Relaxed point defects in SrLaMgAsO6 (R3)

Each is one defect in a periodic cell, named by the atoms that it adds and removes. Nearby atoms may have rearranged, and its site needn't be the most stable one. Unless it was free, the lattice is the bulk crystal's, which may come from another functional.

One O vacancy (As8La8Mg8O47Sr8), relaxed in r2SCAN:
79
Lattice="-5.4715 3.159 8.8749 -5.4715 -3.159 -8.8749 0 0 26.6246" pbc="T T T"
Sr -5.429 -3.128 -5.522
O -6.7 -2.183 -3.371
Sr -2.72 -1.545 -1.122
O -5.255 -1.498 -0.974
O -9.539 -0.577 1.028
La -5.493 -3.144 1.107
O -6.631 -0.908 1.09
O -4.031 -0.459 1.137
Mg -8.206 -1.57 2.222
Sr -5.53 0.046 3.338
O -4.261 -2.145 3.419
O -8.086 0.114 3.368
As -2.722 1.471 4.334
As -5.465 -3.134 4.436
O -5.713 -1.702 5.542
O -9.345 0.643 5.533
O -6.786 1.036 5.453
La -2.743 -1.566 5.623
O -3.964 0.592 5.569
Mg -10.914 -0.003 6.688
Mg -5.508 -0.012 6.67
Sr -2.763 1.583 7.718
O -7.069 -0.682 7.767
O -1.572 -0.661 7.8
O -4.161 -0.963 7.894
O -5.409 1.651 7.884
As -2.74 -1.557 8.88
O -6.778 -2.116 9.864
O -8.394 -0.087 9.938
O -2.919 -0.087 9.957
La -5.458 0.032 9.987
O -6.665 2.334 10.052
Mg -8.232 1.519 11.048
Mg -5.499 -3.135 11.063
Sr -8.19 -1.556 12.217
O -5.394 -1.401 12.175
O -4.298 0.922 12.242
O -1.391 0.633 12.291
O -6.911 0.749 12.366
As -5.482 0.022 13.316
O -4.055 -0.63 14.294
O -9.528 -0.541 14.345
O -6.634 -0.941 14.368
O -5.605 1.454 14.435
La -2.749 1.561 14.421
O -4.276 -2.336 16.618
Sr -5.453 -0.028 16.622
O -8.063 0.115 16.672
O -2.606 0.079 16.667
O -4.16 2.169 16.765
As -2.74 1.579 17.738
As -5.476 -3.142 17.755
O -5.577 -1.634 18.777
La -8.167 -1.503 18.823
O -3.861 0.643 18.837
O -9.358 0.656 18.827
O -6.783 1.023 18.753
Mg -5.434 0.039 19.955
O -6.944 -0.633 21.045
O -1.574 -0.668 21.096
Sr -8.21 1.556 21.073
O -5.265 1.764 21.061
O -4.143 -0.954 21.189
As -2.74 -1.558 22.193
O -8.35 -0.184 23.197
La -10.879 -0.033 23.236
O -6.633 2.187 23.214
La -5.518 -0.056 23.266
O -2.935 -0.089 23.262
Mg -8.192 1.545 24.376
Mg -2.739 1.574 24.391
Sr -5.488 3.146 25.5
O -6.849 0.573 25.567
O -1.403 0.647 25.637
O -4.262 0.901 25.582
As -5.46 0.022 26.64
O -5.716 1.519 27.657
La -8.216 1.573 27.726
O -4.219 2.26 30.022
